Relaxed structures from a DFT study of these cases:
- MoCl5 adsorbed on a full inhibitor layer of 3-hexyne (bound by hexyne → C6H9* + ½ H2; 2.7 per nm²) on bare Cu(111)
- the reaction MoCl5 → MoCl4* + Cl* at a full inhibitor layer of 3-hexyne (bound by hexyne → C6H9* + ½ H2; 2.7 per nm²) on bare Cu(111)
- MoCl5 adsorbed on a full inhibitor layer of 3-hexyne (bound by hexyne → C6H9* + ½ H2; 2.7 per nm²), less one molecule per cell, on bare Cu(111)
- the reaction MoCl5 → MoCl4* + Cl* at a full inhibitor layer of 3-hexyne (bound by hexyne → C6H9* + ½ H2; 2.7 per nm²), less one molecule per cell, on bare Cu(111)

They can include metastable forms and reference structures, such as a clean host or a free molecule. Learned potentials proposed many of the starting structures, and made any amorphous part.

A slab (C24Cl5Cu108H36Mo, net moment 2 μB), relaxed in r2SCAN+rVV10 with the first 54 atoms held:
174
Lattice="13.0813 0 0 -6.5407 11.3288 0 0 0 25" pbc="T T F"
Cu 2.907 0 6
Cu 7.267 0 6
Cu 11.628 0 6
Cu 0.727 1.259 6
Cu 5.087 1.259 6
Cu 9.448 1.259 6
Cu -1.454 2.518 6
Cu 2.907 2.518 6
Cu 7.267 2.518 6
Cu 0.727 3.776 6
Cu 5.087 3.776 6
Cu 9.448 3.776 6
Cu -1.454 5.035 6
Cu 2.907 5.035 6
Cu 7.267 5.035 6
Cu -3.634 6.294 6
Cu 0.727 6.294 6
Cu 5.087 6.294 6
Cu -1.454 7.553 6
Cu 2.907 7.553 6
Cu 7.267 7.553 6
Cu -3.634 8.811 6
Cu 0.727 8.811 6
Cu 5.087 8.811 6
Cu -5.814 10.07 6
Cu -1.453 10.07 6
Cu 2.907 10.07 6
Cu 1.454 0 8.056
Cu 5.814 0 8.056
Cu 10.174 0 8.056
Cu -0.727 1.259 8.056
Cu 3.634 1.259 8.056
Cu 7.994 1.259 8.056
Cu 1.454 2.518 8.056
Cu 5.814 2.518 8.056
Cu 10.174 2.518 8.056
Cu -0.727 3.776 8.056
Cu 3.634 3.776 8.056
Cu 7.994 3.776 8.056
Cu -2.907 5.035 8.056
Cu 1.454 5.035 8.056
Cu 5.814 5.035 8.056
Cu -0.727 6.294 8.056
Cu 3.634 6.294 8.056
Cu 7.994 6.294 8.056
Cu -2.907 7.553 8.056
Cu 1.454 7.553 8.056
Cu 5.814 7.553 8.056
Cu -5.087 8.811 8.056
Cu -0.727 8.811 8.056
Cu 3.634 8.811 8.056
Cu -2.907 10.07 8.056
Cu 1.454 10.07 8.056
Cu 5.814 10.07 8.056
Cu 2.156 1.217 10.124
Cu 6.539 1.242 10.108
Cu 10.896 1.23 10.118
Cu 0.003 2.508 10.095
Cu 4.366 2.498 10.059
Cu 8.746 2.488 10.101
Cu 2.167 3.748 10.06
Cu -2.163 3.763 10.109
Cu 6.545 3.788 10.089
Cu -0.005 5.021 10.125
Cu 4.326 5.033 10.103
Cu 8.699 5.033 10.086
Cu -2.179 6.265 10.095
Cu 2.162 6.278 10.071
Cu 6.523 6.298 10.092
Cu -0.002 7.524 10.097
Cu 4.366 7.537 10.097
Cu 8.713 7.558 10.133
Cu -2.194 8.816 10.13
Cu 2.171 8.821 10.056
Cu 6.531 8.777 10.143
Cu -4.335 10.058 10.135
Cu -0.02 10.087 10.112
Cu 4.386 10.052 10.147
Cu -2.167 11.313 10.095
Cu 6.526 11.3 10.084
Cu 8.7 0.013 10.158
Cu 2.871 7.563 12.036
Cu 5.08 1.344 12.119
Cu 2.908 2.505 12.061
Cu -1.444 2.569 12.121
Cu 7.28 2.553 12.07
Cu 0.76 3.682 12.148
Cu 5.064 3.751 12.072
Cu 9.427 3.813 12.069
Cu 2.83 5.011 12.136
Cu -3.6 6.267 12.108
Cu -1.45 7.544 12.085
Cu 0.727 8.81 12.064
Cu -5.761 10.039 12.091
Cu 2.909 10.033 12.084
Cu 2.976 0.003 12.194
Cu 0.704 1.193 12.169
Cu -1.445 5.048 12.231
Cu 7.241 5.066 12.162
Cu 4.986 6.185 12.154
Cu 0.745 6.379 12.204
Cu 7.327 7.518 12.216
Cu -1.475 9.982 12.231
Cu 5.121 11.218 12.224
Cu 7.278 0 12.259
Cu 9.462 1.251 12.273
Cu -3.633 8.77 12.269
Cu 5.068 8.752 12.25
C 4.494 0.221 13.684
C -0.704 1.315 13.685
C 11.033 1.373 13.728
C 0.106 4.919 13.731
C 1.444 5.014 13.669
C 6.443 6.3 13.683
C 5.594 7.333 13.772
C -0.783 11.099 13.795
C -1.134 4.909 14.336
C 9.81 1.385 14.38
C 4.853 8.335 14.36
C 0.458 11.101 14.391
H 9.451 3.521 14.466
H 3.784 8.141 14.457
H 0.699 8.964 14.543
H 2.794 1.167 14.555
H -1.539 3.929 14.57
H 7.046 4.447 14.57
H -1.305 7.019 14.735
H 2.218 9.864 14.66
H 9.499 0.435 14.805
H 7.309 0.723 14.816
H 0.866 2.2 14.814
H 3.151 5.666 14.763
Cl -4.134 8.575 14.779
C 3.67 0.611 14.897
C 2.309 4.986 14.922
C 6.869 5.48 14.887
C 1.156 9.883 14.925
H 0.705 0.48 15.049
C 0.126 1.404 14.962
H 8.108 2.54 15.041
C 9.198 2.605 15.011
H 2.758 3.986 14.992
H -2.778 6.103 15.046
H 6.465 9.597 15.02
C -1.69 6.066 15.105
H 7.842 5.881 15.189
H 4.849 10.307 15.21
C 5.427 9.383 15.266
H 4.866 2.345 15.409
H -3.252 11.031 15.365
H 4.94 5.072 15.78
C 4.454 1.454 15.895
H 9.549 2.715 16.046
H 1.088 9.865 16.019
C 5.903 5.5 16.061
H 1.139 6.337 16.148
H -1.179 2.604 16.223
C 1.583 5.341 16.212
H -1.418 5.979 16.165
H 5.276 0.888 16.336
C -0.64 1.656 16.252
H 5.399 9.035 16.306
H 0.784 4.63 16.43
H 5.739 6.517 16.422
H 11.72 0.863 16.459
H 3.798 1.777 16.708
Cl -1.464 9.19 16.68
H 6.306 4.915 16.888
H 0.057 1.695 17.091
H 2.281 5.332 17.052
Mo -3.595 8.761 17.304
Cl -5.104 10.45 17.405
Cl 8.802 6.618 17.545
Cl -3.088 8.954 19.544

A slab (C24Cl5Cu108H36Mo, net moment 2 μB), relaxed in r2SCAN+rVV10 with the first 54 atoms held:
174
Lattice="13.0813 0 0 -6.5407 11.3288 0 0 0 25" pbc="T T F"
Cu 2.907 0 6
Cu 7.267 0 6
Cu 11.628 0 6
Cu 0.727 1.259 6
Cu 5.087 1.259 6
Cu 9.448 1.259 6
Cu -1.454 2.518 6
Cu 2.907 2.518 6
Cu 7.267 2.518 6
Cu 0.727 3.776 6
Cu 5.087 3.776 6
Cu 9.448 3.776 6
Cu -1.454 5.035 6
Cu 2.907 5.035 6
Cu 7.267 5.035 6
Cu -3.634 6.294 6
Cu 0.727 6.294 6
Cu 5.087 6.294 6
Cu -1.454 7.553 6
Cu 2.907 7.553 6
Cu 7.267 7.553 6
Cu -3.634 8.811 6
Cu 0.727 8.811 6
Cu 5.087 8.811 6
Cu -5.814 10.07 6
Cu -1.453 10.07 6
Cu 2.907 10.07 6
Cu 1.454 0 8.056
Cu 5.814 0 8.056
Cu 10.174 0 8.056
Cu -0.727 1.259 8.056
Cu 3.634 1.259 8.056
Cu 7.994 1.259 8.056
Cu 1.454 2.518 8.056
Cu 5.814 2.518 8.056
Cu 10.174 2.518 8.056
Cu -0.727 3.776 8.056
Cu 3.634 3.776 8.056
Cu 7.994 3.776 8.056
Cu -2.907 5.035 8.056
Cu 1.454 5.035 8.056
Cu 5.814 5.035 8.056
Cu -0.727 6.294 8.056
Cu 3.634 6.294 8.056
Cu 7.994 6.294 8.056
Cu -2.907 7.553 8.056
Cu 1.454 7.553 8.056
Cu 5.814 7.553 8.056
Cu -5.087 8.811 8.056
Cu -0.727 8.811 8.056
Cu 3.634 8.811 8.056
Cu -2.907 10.07 8.056
Cu 1.454 10.07 8.056
Cu 5.814 10.07 8.056
Cu 2.156 1.217 10.124
Cu 6.538 1.242 10.109
Cu 10.896 1.23 10.118
Cu 0.002 2.508 10.094
Cu 4.366 2.498 10.059
Cu 8.745 2.488 10.102
Cu 2.167 3.748 10.059
Cu -2.163 3.763 10.11
Cu 6.545 3.788 10.089
Cu -0.005 5.02 10.125
Cu 4.326 5.032 10.103
Cu 8.698 5.033 10.088
Cu -2.18 6.265 10.096
Cu 2.161 6.277 10.071
Cu 6.523 6.298 10.094
Cu -0.002 7.523 10.098
Cu 4.366 7.536 10.095
Cu 8.711 7.557 10.135
Cu -2.194 8.815 10.131
Cu 2.171 8.82 10.056
Cu 6.531 8.776 10.143
Cu -4.335 10.057 10.135
Cu -0.02 10.087 10.113
Cu 4.385 10.053 10.146
Cu -2.166 11.313 10.095
Cu 6.527 11.3 10.085
Cu 8.7 0.013 10.158
Cu 2.871 7.562 12.034
Cu 5.079 1.344 12.12
Cu 2.908 2.503 12.061
Cu -1.443 2.568 12.121
Cu 7.28 2.554 12.071
Cu 0.762 3.68 12.145
Cu 5.064 3.751 12.072
Cu 9.427 3.814 12.07
Cu 2.831 5.01 12.135
Cu -3.6 6.267 12.111
Cu -1.449 7.542 12.086
Cu 0.727 8.81 12.064
Cu -5.76 10.04 12.09
Cu 2.91 10.032 12.083
Cu 2.977 0.001 12.194
Cu 0.705 1.193 12.171
Cu -1.443 5.047 12.234
Cu 7.24 5.069 12.168
Cu 4.985 6.184 12.153
Cu 0.745 6.378 12.208
Cu 7.325 7.521 12.224
Cu 5.07 8.751 12.246
Cu -1.473 9.98 12.234
Cu 5.12 11.219 12.225
Cu 7.277 0.001 12.259
Cu 9.461 1.251 12.275
Cu -3.633 8.77 12.268
C 4.492 0.219 13.685
C -0.704 1.312 13.686
C 11.032 1.376 13.727
C 0.115 4.919 13.73
C 1.453 5.007 13.672
C 6.438 6.291 13.691
C 5.599 7.333 13.768
C -0.784 11.098 13.796
C -1.124 4.895 14.337
C 9.81 1.395 14.382
H 3.784 8.138 14.445
C 4.853 8.335 14.351
C 0.459 11.106 14.389
H 9.454 3.533 14.454
H 0.709 8.969 14.542
H 2.794 1.167 14.555
H -1.52 3.91 14.567
H 6.91 4.42 14.613
H 2.224 9.877 14.658
H 9.496 0.448 14.813
H 7.307 0.73 14.812
H 0.862 2.194 14.823
H 3.082 5.742 14.823
H -1.303 7.001 14.754
Cl -4.132 8.551 14.778
C 3.667 0.606 14.898
H 2.869 4.018 14.917
C 2.316 4.966 14.926
C 6.836 5.472 14.907
C 1.161 9.89 14.924
H 0.705 0.472 15.048
C 0.124 1.396 14.966
H 8.111 2.558 15.036
C 9.201 2.621 15.005
H 6.461 9.598 15.014
C -1.688 6.044 15.113
H -2.775 6.078 15.05
H 7.852 5.79 15.166
H 4.844 10.314 15.183
C 5.419 9.389 15.253
H 4.864 2.334 15.425
H -3.262 11.025 15.359
C 4.449 1.441 15.904
H 4.904 5.298 15.869
H 9.552 2.738 16.039
H 1.094 9.871 16.018
C 5.92 5.614 16.111
H -1.184 2.585 16.236
C 1.565 5.138 16.238
H -1.421 5.945 16.173
H 5.269 0.871 16.343
C -0.644 1.637 16.258
H 1.05 6.1 16.272
H 5.381 9.051 16.296
H 0.821 4.352 16.379
H 11.717 0.842 16.458
H 5.888 6.646 16.464
H 3.792 1.759 16.717
Cl -1.461 9.189 16.668
H 6.282 4.995 16.933
H 0.053 1.67 17.097
H 2.261 5.097 17.078
Mo -3.585 8.738 17.299
Cl -5.119 10.405 17.406
Cl 8.849 6.584 17.542
Cl -3.072 8.941 19.537

A slab (C24Cl5Cu108H36Mo, net moment 1.1 μB), relaxed in r2SCAN+rVV10 with the first 54 atoms held:
174
Lattice="13.0813 0 0 -6.5407 11.3288 0 0 0 25" pbc="T T F"
Cu 2.907 0 6
Cu 7.267 0 6
Cu 11.628 0 6
Cu 0.727 1.259 6
Cu 5.087 1.259 6
Cu 9.448 1.259 6
Cu -1.454 2.518 6
Cu 2.907 2.518 6
Cu 7.267 2.518 6
Cu 0.727 3.776 6
Cu 5.087 3.776 6
Cu 9.448 3.776 6
Cu -1.454 5.035 6
Cu 2.907 5.035 6
Cu 7.267 5.035 6
Cu -3.634 6.294 6
Cu 0.727 6.294 6
Cu 5.087 6.294 6
Cu -1.454 7.553 6
Cu 2.907 7.553 6
Cu 7.267 7.553 6
Cu -3.634 8.811 6
Cu 0.727 8.811 6
Cu 5.087 8.811 6
Cu -5.814 10.07 6
Cu -1.453 10.07 6
Cu 2.907 10.07 6
Cu 1.454 0 8.056
Cu 5.814 0 8.056
Cu 10.174 0 8.056
Cu -0.727 1.259 8.056
Cu 3.634 1.259 8.056
Cu 7.994 1.259 8.056
Cu 1.454 2.518 8.056
Cu 5.814 2.518 8.056
Cu 10.174 2.518 8.056
Cu -0.727 3.776 8.056
Cu 3.634 3.776 8.056
Cu 7.994 3.776 8.056
Cu -2.907 5.035 8.056
Cu 1.454 5.035 8.056
Cu 5.814 5.035 8.056
Cu -0.727 6.294 8.056
Cu 3.634 6.294 8.056
Cu 7.994 6.294 8.056
Cu -2.907 7.553 8.056
Cu 1.454 7.553 8.056
Cu 5.814 7.553 8.056
Cu -5.087 8.811 8.056
Cu -0.727 8.811 8.056
Cu 3.634 8.811 8.056
Cu -2.907 10.07 8.056
Cu 1.454 10.07 8.056
Cu 5.814 10.07 8.056
Cu 2.164 1.227 10.123
Cu 6.519 1.23 10.131
Cu 10.899 1.234 10.123
Cu 0.006 2.523 10.081
Cu 4.367 2.497 10.098
Cu 8.737 2.484 10.105
Cu -2.16 3.773 10.113
Cu 2.178 3.764 10.078
Cu 6.533 3.765 10.062
Cu -0.006 5.028 10.115
Cu 8.711 5.033 10.084
Cu 4.338 5.051 10.143
Cu -2.199 6.268 10.111
Cu 2.178 6.274 10.093
Cu 6.513 6.287 10.131
Cu 0.013 7.52 10.092
Cu 4.376 7.537 10.13
Cu 8.709 7.535 10.098
Cu -2.189 8.799 10.075
Cu 2.186 8.809 10.058
Cu 6.544 8.783 10.108
Cu -4.363 10.061 10.12
Cu -0.009 10.076 10.1
Cu 4.375 10.067 10.123
Cu -2.169 11.327 10.089
Cu 6.528 11.304 10.087
Cu 8.694 0.017 10.153
Cu 0.706 1.24 12.13
Cu 2.904 2.501 12.079
Cu 7.262 2.521 12.079
Cu -1.444 2.617 12.124
Cu 0.749 3.707 12.136
Cu 5.075 3.775 12.088
Cu 9.44 3.79 12.071
Cu 7.264 4.972 12.077
Cu -1.421 7.55 12.059
Cu 7.269 7.489 12.149
Cu 2.903 7.572 12.072
Cu -3.612 8.761 12.112
Cu 0.746 8.805 12.067
Cu -5.751 10.047 12.114
Cu -1.483 9.972 12.12
Cu 2.874 10.053 12.081
Cu 5.056 1.337 12.25
Cu 2.869 5.014 12.205
Cu -1.419 5.106 12.238
Cu 9.457 6.241 12.166
Cu 0.786 6.366 12.198
Cu 5.071 8.759 12.16
Cu -3.595 11.325 12.186
Cu 5.091 11.269 12.205
Cu 9.459 1.254 12.274
Cu 5.079 6.242 12.337
Cu 0.703 11.327 12.276
C 5.644 0.062 13.73
C -0.676 1.426 13.658
C 11.072 1.4 13.746
C 0.109 4.913 13.749
C 1.456 4.861 13.712
C -2.223 11.108 13.674
Cl 6.085 9.681 14.024
H 7.003 4.389 14.121
H 3.279 7.759 14.131
Cl 8.709 7.447 14.17
C 5.017 6.569 14.318
C 9.858 1.326 14.392
C -1.034 5.279 14.42
C 0.31 11.233 14.388
H 9.509 3.449 14.561
H -1.809 4.548 14.629
H 7.371 0.806 14.681
H 4.786 3.488 14.703
H 0.182 9.112 14.666
H -4.056 10.603 14.702
H 9.572 0.343 14.76
H 0.946 0.668 14.811
C 4.024 7.341 14.822
C 0.2 1.462 14.903
H 0.758 2.401 14.868
H 2.564 3.489 14.869
C -3.012 10.819 14.945
C 2.239 4.53 14.977
H 3.158 5.115 14.971
H -0.164 7.147 14.962
H -1.947 7.168 14.962
H 8.152 2.465 15.084
C 9.24 2.516 15.065
C 6.563 4.632 15.12
C 6.069 6.039 15.109
H 1.745 9.795 15.125
C 0.667 9.974 15.125
C -1.062 6.571 15.185
H -2.614 9.879 15.35
C 5.523 3.59 15.504
H 3.249 1.537 15.593
H 5.986 2.612 15.651
H 7.426 4.526 15.806
C 3.614 0.588 15.994
H 9.581 2.589 16.105
C -0.534 1.328 16.228
C 3.802 7.739 16.241
H 0.338 10.034 16.171
H 11.99 0.391 16.273
H 4.642 0.739 16.327
C 1.517 4.718 16.303
H -1.092 6.358 16.257
Mo 7.37 6.697 16.336
H -1.228 2.155 16.386
H 5.015 3.873 16.428
H 0.598 4.132 16.364
H 4.115 8.782 16.383
H 1.259 5.764 16.468
H 2.741 7.691 16.504
H 3.008 0.324 16.862
Cl 9.352 5.577 16.877
H 4.37 7.127 16.943
Cl 7.446 8.877 17.004
H 0.184 1.329 17.05
H 2.173 4.407 17.119
Cl 6.344 5.966 18.306

A slab (C24Cl5Cu108H36Mo, net moment 2 μB), relaxed in r2SCAN+rVV10 with the first 54 atoms held:
174
Lattice="13.0813 0 0 -6.5407 11.3288 0 0 0 25" pbc="T T F"
Cu 2.907 0 6
Cu 7.267 0 6
Cu 11.628 0 6
Cu 0.727 1.259 6
Cu 5.087 1.259 6
Cu 9.448 1.259 6
Cu -1.454 2.518 6
Cu 2.907 2.518 6
Cu 7.267 2.518 6
Cu 0.727 3.776 6
Cu 5.087 3.776 6
Cu 9.448 3.776 6
Cu -1.454 5.035 6
Cu 2.907 5.035 6
Cu 7.267 5.035 6
Cu -3.634 6.294 6
Cu 0.727 6.294 6
Cu 5.087 6.294 6
Cu -1.454 7.553 6
Cu 2.907 7.553 6
Cu 7.267 7.553 6
Cu -3.634 8.811 6
Cu 0.727 8.811 6
Cu 5.087 8.811 6
Cu -5.814 10.07 6
Cu -1.453 10.07 6
Cu 2.907 10.07 6
Cu 1.454 0 8.056
Cu 5.814 0 8.056
Cu 10.174 0 8.056
Cu -0.727 1.259 8.056
Cu 3.634 1.259 8.056
Cu 7.994 1.259 8.056
Cu 1.454 2.518 8.056
Cu 5.814 2.518 8.056
Cu 10.174 2.518 8.056
Cu -0.727 3.776 8.056
Cu 3.634 3.776 8.056
Cu 7.994 3.776 8.056
Cu -2.907 5.035 8.056
Cu 1.454 5.035 8.056
Cu 5.814 5.035 8.056
Cu -0.727 6.294 8.056
Cu 3.634 6.294 8.056
Cu 7.994 6.294 8.056
Cu -2.907 7.553 8.056
Cu 1.454 7.553 8.056
Cu 5.814 7.553 8.056
Cu -5.087 8.811 8.056
Cu -0.727 8.811 8.056
Cu 3.634 8.811 8.056
Cu -2.907 10.07 8.056
Cu 1.454 10.07 8.056
Cu 5.814 10.07 8.056
Cu 2.163 1.229 10.123
Cu 6.521 1.229 10.131
Cu 10.899 1.239 10.114
Cu 0.008 2.523 10.096
Cu 4.374 2.487 10.098
Cu 8.733 2.481 10.104
Cu -2.158 3.768 10.12
Cu 2.173 3.756 10.079
Cu 6.548 3.781 10.096
Cu -0.002 5.027 10.13
Cu 4.325 5.02 10.094
Cu 8.709 5.025 10.087
Cu -2.195 6.258 10.119
Cu 2.173 6.281 10.084
Cu 6.537 6.285 10.104
Cu 0.009 7.518 10.093
Cu 8.707 7.53 10.093
Cu 4.365 7.558 10.095
Cu -2.178 8.806 10.071
Cu 2.177 8.809 10.062
Cu 6.544 8.784 10.124
Cu -4.369 10.072 10.118
Cu -0.015 10.076 10.11
Cu 4.374 10.071 10.124
Cu -2.167 11.319 10.098
Cu 6.531 11.301 10.095
Cu 8.692 0.011 10.158
Cu 0.712 1.226 12.148
Cu 2.912 2.501 12.083
Cu 7.26 2.518 12.083
Cu -1.429 2.588 12.136
Cu 5.06 3.78 12.1
Cu 9.445 3.772 12.056
Cu 5.037 6.258 12.084
Cu -1.436 7.547 12.07
Cu 2.917 7.568 12.097
Cu -3.619 8.761 12.068
Cu 0.745 8.801 12.064
Cu 2.886 10.036 12.089
Cu 0.774 3.714 12.168
Cu 2.872 5.031 12.17
Cu 7.227 4.98 12.156
Cu -3.59 6.274 12.154
Cu 0.776 6.381 12.203
Cu 7.255 7.522 12.163
Cu 5.051 8.754 12.182
Cu -5.75 10.038 12.15
Cu -1.492 9.961 12.168
Cu -3.587 11.322 12.183
Cu 5.098 11.251 12.185
Cu 9.46 1.241 12.267
Cu 5.063 1.327 12.253
Cu -1.426 5.066 12.255
Cu 0.709 11.316 12.276
C -0.679 1.333 13.667
C 11.061 1.335 13.728
C 1.432 5.015 13.698
C -2.203 11.232 13.706
C 0.092 4.964 13.771
C -0.859 11.257 13.765
Cl 8.044 6.17 14.023
Cl 6.244 9.276 14.107
C 9.837 1.307 14.372
C -1.137 5.046 14.394
C 0.371 11.13 14.382
H 9.484 3.441 14.524
H -1.617 4.103 14.647
H 5.059 4.281 14.572
H 0.374 8.981 14.573
H 7.359 0.718 14.747
H 9.532 0.336 14.756
H 3.135 5.638 14.815
H -1.112 7.162 14.782
H -3.946 10.574 14.76
H 0.786 0.457 14.922
C 0.168 1.357 14.934
H 0.865 2.2 14.85
C 2.302 4.94 14.945
H 1.933 9.728 14.923
C 9.224 2.509 15.033
H 2.758 3.942 14.961
C 0.851 9.856 15.025
C -3.048 11.163 14.974
H 8.134 2.455 15.057
H 6.721 4.035 15.072
H -2.669 6.383 15.123
H 3.143 0.852 15.182
C -1.588 6.256 15.165
C 5.709 4.18 15.454
H 5.321 2.079 15.667
H -2.01 9.559 15.991
H 9.561 2.589 16.074
H 0.608 9.862 16.095
C -0.603 1.43 16.244
C 5.691 5.443 16.215
H -1.318 6.14 16.222
C -2.336 10.583 16.188
H 11.789 0.589 16.338
H -1.179 2.354 16.324
C 5.3 2.973 16.294
C 1.587 5.219 16.259
H 1.169 6.228 16.268
H 0.77 4.515 16.43
C 5.03 6.539 16.4
H 5.153 8.611 16.42
H -1.463 11.177 16.463
H 4.291 3.086 16.696
C 4.79 7.742 16.966
Cl 8.151 8.244 17.008
H -3.014 10.556 17.042
H 0.091 1.391 17.087
H 5.987 2.833 17.13
H 2.288 5.135 17.092
Cl 8.564 4.851 17.632
Mo 6.861 6.455 17.582
H 2.844 8.358 17.585
C 3.763 7.97 18.036
H 3.526 7.055 18.575
H 4.119 8.713 18.75
Cl 6.215 6.215 19.739

A slab (C18Cl5Cu108H27Mo, net moment 2.8 μB), relaxed in r2SCAN+rVV10 with the first 54 atoms held:
159
Lattice="13.0813 0 0 -6.5407 11.3288 0 0 0 25" pbc="T T F"
Cu 2.907 0 6
Cu 7.267 0 6
Cu 11.628 0 6
Cu 0.727 1.259 6
Cu 5.087 1.259 6
Cu 9.448 1.259 6
Cu -1.454 2.518 6
Cu 2.907 2.518 6
Cu 7.267 2.518 6
Cu 0.727 3.776 6
Cu 5.087 3.776 6
Cu 9.448 3.776 6
Cu -1.454 5.035 6
Cu 2.907 5.035 6
Cu 7.267 5.035 6
Cu -3.634 6.294 6
Cu 0.727 6.294 6
Cu 5.087 6.294 6
Cu -1.454 7.553 6
Cu 2.907 7.553 6
Cu 7.267 7.553 6
Cu -3.634 8.811 6
Cu 0.727 8.811 6
Cu 5.087 8.811 6
Cu -5.814 10.07 6
Cu -1.453 10.07 6
Cu 2.907 10.07 6
Cu 1.454 0 8.056
Cu 5.814 0 8.056
Cu 10.174 0 8.056
Cu -0.727 1.259 8.056
Cu 3.634 1.259 8.056
Cu 7.994 1.259 8.056
Cu 1.454 2.518 8.056
Cu 5.814 2.518 8.056
Cu 10.174 2.518 8.056
Cu -0.727 3.776 8.056
Cu 3.634 3.776 8.056
Cu 7.994 3.776 8.056
Cu -2.907 5.035 8.056
Cu 1.454 5.035 8.056
Cu 5.814 5.035 8.056
Cu -0.727 6.294 8.056
Cu 3.634 6.294 8.056
Cu 7.994 6.294 8.056
Cu -2.907 7.553 8.056
Cu 1.454 7.553 8.056
Cu 5.814 7.553 8.056
Cu -5.087 8.811 8.056
Cu -0.727 8.811 8.056
Cu 3.634 8.811 8.056
Cu -2.907 10.07 8.056
Cu 1.454 10.07 8.056
Cu 5.814 10.07 8.056
Cu 2.168 1.234 10.068
Cu 6.523 1.265 10.129
Cu 10.912 1.251 10.061
Cu -0.013 2.521 10.115
Cu 4.367 2.499 10.075
Cu 8.707 2.542 10.091
Cu 2.175 3.728 10.094
Cu 6.557 3.775 10.142
Cu 0 5.024 10.126
Cu 4.335 5.037 10.113
Cu -2.167 6.257 10.115
Cu 2.167 6.284 10.06
Cu 6.523 6.281 10.103
Cu 0.002 7.537 10.102
Cu 4.363 7.533 10.115
Cu 8.706 7.523 10.087
Cu -2.176 8.815 10.086
Cu 2.168 8.822 10.094
Cu 6.527 8.76 10.096
Cu -4.359 10.065 10.091
Cu -0.034 10.088 10.119
Cu -2.192 11.318 10.124
Cu 2.167 11.305 10.058
Cu 6.503 11.295 10.076
Cu 10.894 3.773 10.192
Cu 8.703 5.016 10.152
Cu 4.344 10.052 10.175
Cu 9.432 1.266 11.966
Cu 7.29 0.016 12.112
Cu 0.701 1.191 12.053
Cu 2.934 2.43 12.129
Cu 5.059 3.774 12.071
Cu 2.85 5.005 12.111
Cu -3.573 6.277 12.117
Cu -1.455 7.568 12.095
Cu 2.879 7.572 12.057
Cu -3.638 8.771 12.07
Cu 0.685 8.839 12.104
Cu 7.251 10.029 12.057
Cu 5.126 1.283 12.197
Cu 7.267 2.526 12.227
Cu 11.627 2.465 12.165
Cu 0.765 3.641 12.188
Cu 7.193 5.107 12.233
Cu 4.967 6.241 12.228
Cu 0.75 6.404 12.157
Cu 7.367 7.53 12.194
Cu 5.102 8.799 12.202
Cu -1.492 10.06 12.248
Cu 2.867 10.07 12.199
Cu -3.761 11.264 12.172
Cu 5.076 11.303 12.181
Cu 9.42 3.783 12.25
Cu -1.387 5.025 12.295
C 1.552 5.131 13.616
C 4.273 0.078 13.739
C 3.551 1.206 13.661
C 0.222 4.889 13.717
C 6.441 6.361 13.734
C 5.684 7.489 13.723
Cl 11.536 1.177 14.315
C 5.375 8.67 14.366
C -1.783 10.284 14.375
Cl 2.064 10.295 14.444
Mo 9.027 1.43 14.521
C -0.903 4.912 14.491
H 2.772 7.395 14.544
H 4.338 8.946 14.536
Cl 6.667 1.932 14.583
Cl 9.307 3.825 14.57
H 6.741 10.341 14.646
H 2.183 2.477 14.705
H -1.373 3.962 14.718
H -0.737 10.286 14.679
H 3.373 4.976 14.762
H -3.749 9.525 14.758
C 3.136 1.978 14.907
H 6.817 4.627 14.945
C 2.342 5.307 14.908
H -0.882 7.008 14.934
H -2.488 8.299 14.877
H 3.875 2.774 15.047
C 6.781 5.709 15.068
C -2.722 9.342 15.076
C 6.418 9.422 15.148
H 7.814 6.003 15.292
C -1.327 6.086 15.31
H -2.414 6.183 15.32
C 2.332 6.772 15.33
H 7.298 8.796 15.31
H 1.318 7.134 15.5
H 1.9 4.684 15.693
H 2.299 0.337 16.05
H 4.857 5.72 16.062
H 6.007 9.725 16.115
C 3.029 1.14 16.173
C 5.879 6.051 16.245
H 2.911 6.923 16.243
H -2.66 9.5 16.16
H -1.007 5.943 16.35
H 3.992 0.699 16.434
H 5.85 7.12 16.458
Cl 9.286 1.251 16.857
H 2.705 1.765 17.007
H 6.242 5.537 17.137
